Relaxed surfaces of Ta3S4 (P63/m)

Miller indices refer to the conventional cell with roughly a = 9.6 Å, c = 3.3 Å. A slab's termination, or an adsorbate's site, needn't be the most stable one. Unless it was free, the lattice is the bulk crystal's, which may come from another functional.

A (10-10) slab (16 S and 12 Ta atoms), relaxed in RPBE with the first 14 atoms held:
28
Lattice="3.3623 0 0 0 9.7415 0 0 0 30.2939" pbc="T T F"
S 0.841 2.923 6.286
S 2.522 9.715 6.5
S 2.522 6.135 6.689
Ta 0.841 7.913 7.13
Ta 2.522 3.665 7.947
Ta 0.841 1.238 8.093
Ta 2.522 6.866 9.14
S 0.841 4.907 9.426
S 0.841 8.684 9.449
S 2.522 1.985 9.805
Ta 2.522 4.186 11.284
S 2.522 6.657 11.709
S 0.841 3.085 12.732
Ta 0.841 5.556 13.158
S 0.841 7.748 14.631
S 2.522 4.869 15.031
S 2.522 1.105 15.148
Ta 0.841 2.912 15.378
Ta 2.522 8.47 16.299
Ta 0.841 6.149 16.556
Ta 2.522 1.965 17.5
S 0.841 3.773 17.733
S 0.841 0.007 17.845
S 2.522 6.877 18.229
Ta 2.522 9.05 19.781
S 2.522 1.837 20.19
S 0.841 7.953 21.267
Ta 0.841 0.584 21.486

A (10-10) slab (16 S and 12 Ta atoms), relaxed in RPBE with the first 14 atoms held:
28
Lattice="3.3623 0 0 0 9.7415 0 0 0 30.2939" pbc="T T F"
Ta 0.841 0.588 6.307
S 0.841 7.957 6.521
S 2.522 1.837 7.606
Ta 2.522 9.05 8.011
S 2.522 6.868 9.551
S 0.841 0 9.949
S 0.841 3.771 10.064
Ta 2.522 1.967 10.293
Ta 0.841 6.152 11.23
Ta 2.522 8.46 11.48
Ta 0.841 2.904 12.417
S 2.522 1.099 12.646
S 2.522 4.871 12.761
S 0.841 7.756 13.158
Ta 0.841 5.561 14.617
S 0.841 3.099 15.085
S 2.522 6.669 16.054
Ta 2.522 4.213 16.535
S 2.522 2.104 18.102
S 0.841 8.782 18.342
S 0.841 4.99 18.39
Ta 2.522 6.957 18.651
Ta 0.841 1.34 19.784
Ta 2.522 3.788 19.92
Ta 0.841 8.008 20.663
S 2.522 6.238 21.108
S 2.522 0.054 21.34
S 0.841 3.035 21.579

A (10-10) slab with H added as an adsorbate (1 H, 32 S and 24 Ta atoms), relaxed in RPBE with the first 28 atoms held:
57
Lattice="6.7246 0 0 0 9.7415 0 0 0 30.2939" pbc="T T F"
S 0.841 2.923 6.286
S 4.203 2.923 6.286
S 2.522 9.715 6.5
S 5.884 9.715 6.5
S 2.522 6.135 6.689
S 5.884 6.135 6.689
Ta 0.841 7.913 7.13
Ta 4.203 7.913 7.13
Ta 2.522 3.665 7.947
Ta 5.884 3.665 7.947
Ta 0.841 1.238 8.093
Ta 4.203 1.238 8.093
Ta 2.522 6.866 9.14
Ta 5.884 6.866 9.14
S 0.841 4.907 9.426
S 4.203 4.907 9.426
S 0.841 8.684 9.449
S 4.203 8.684 9.449
S 2.522 1.985 9.805
S 5.884 1.985 9.805
Ta 2.522 4.186 11.284
Ta 5.884 4.186 11.284
S 2.522 6.657 11.709
S 5.884 6.657 11.709
S 0.841 3.085 12.732
S 4.203 3.085 12.732
Ta 0.841 5.556 13.158
Ta 4.203 5.556 13.158
S 0.842 7.752 14.631
S 4.201 7.752 14.631
S 2.522 4.871 15.03
S 5.884 4.866 15.031
S 2.522 1.098 15.15
S 5.884 1.112 15.161
Ta 0.852 2.913 15.377
Ta 4.192 2.913 15.377
Ta 2.522 8.473 16.305
Ta 5.884 8.465 16.297
Ta 0.842 6.146 16.552
Ta 4.202 6.146 16.552
Ta 2.522 1.963 17.495
Ta 5.884 1.968 17.515
S 0.841 3.774 17.728
S 4.203 3.774 17.728
S 0.826 0.002 17.844
S 4.218 0.002 17.844
S 2.522 6.874 18.228
S 5.884 6.87 18.224
Ta 2.522 9.084 19.713
Ta 5.884 9.022 19.781
S 5.884 1.78 20.215
S 2.522 1.876 20.152
S 0.857 7.972 21.237
S 4.187 7.972 21.237
Ta 0.912 0.611 21.513
Ta 4.132 0.611 21.513
H 2.522 0.554 22.711
